Relaxed structures: P4/nmm PrOCl(001) on Fd-3m Ge(100)

1 cell of PrOCl(001) on 1 of Ge(100), with [010] along [011]; the film is strained by −1.7% and −1.7% in the plane and +2.1% along its normal. The learned potential PET-MAD placed the film on the substrate, for up to three pairs of terminations. DFT then relaxed up to 6 Å on each side of the interface, with the rest of the substrate held and the rest of the film rigid, and the same atoms of each slab alone.

The interface (6 Cl, 16 Ge, 2 H, 6 O and 6 Pr atoms), relaxed in r2SCAN+rVV10:
36
Lattice="4.0008 0 0 0 4.0008 0 0 0 57.6" pbc="T T F"
H 1.194 2.016 6.915
H 2.812 2.007 6.92
Ge 0.005 2.009 7.859
Ge 0.003 0.008 9.236
Ge 2.004 0.005 10.646
Ge 2.001 2.005 12.066
Ge 0 2 13.483
Ge 0 0 14.898
Ge 2 0 16.312
Ge 2 2 17.727
Ge 0 2 19.141
Ge 0 0 20.556
Ge 2 0 21.97
Ge 2 2 23.385
Ge 0.002 1.998 24.815
Ge 0.012 3.998 26.24
Ge 2.015 3.995 27.666
Ge 1.966 1.995 29.108
Cl 3.958 3.994 31.213
Pr 1.966 1.993 32.605
O 3.967 1.992 33.838
O 1.967 3.993 33.838
Pr 3.968 3.993 35.068
Cl 1.968 1.992 36.42
Cl 3.968 3.992 38.2
Pr 1.968 1.992 39.549
O 3.968 1.993 40.78
O 1.968 3.992 40.781
Pr 3.968 3.993 42.013
Cl 1.968 1.992 43.363
Cl 3.968 3.992 45.143
Pr 1.968 1.992 46.534
O 3.973 1.993 47.785
O 1.972 3.993 47.787
Pr 3.969 3.992 49.044
Cl 1.968 1.994 50.491

The strained slab of P4/nmm PrOCl(001) alone (6 Cl, 6 O and 6 Pr atoms), relaxed in r2SCAN+rVV10:
18
Lattice="4.0008 0 0 0 4.0008 0 0 0 33.6" pbc="T T F"
Cl 3.99 3.988 7.19
Pr 1.989 1.988 8.622
O 3.989 1.988 9.854
O 1.989 3.989 9.854
Pr 3.989 3.989 11.086
Cl 1.988 1.988 12.439
Cl 3.989 3.988 14.218
Pr 1.988 1.987 15.568
O 3.988 1.989 16.798
O 1.988 3.987 16.8
Pr 3.989 3.989 18.031
Cl 1.988 1.988 19.382
Cl 3.989 3.988 21.161
Pr 1.989 1.988 22.552
O 3.993 1.988 23.804
O 1.993 3.989 23.806
Pr 3.989 3.988 25.063
Cl 1.988 1.989 26.51
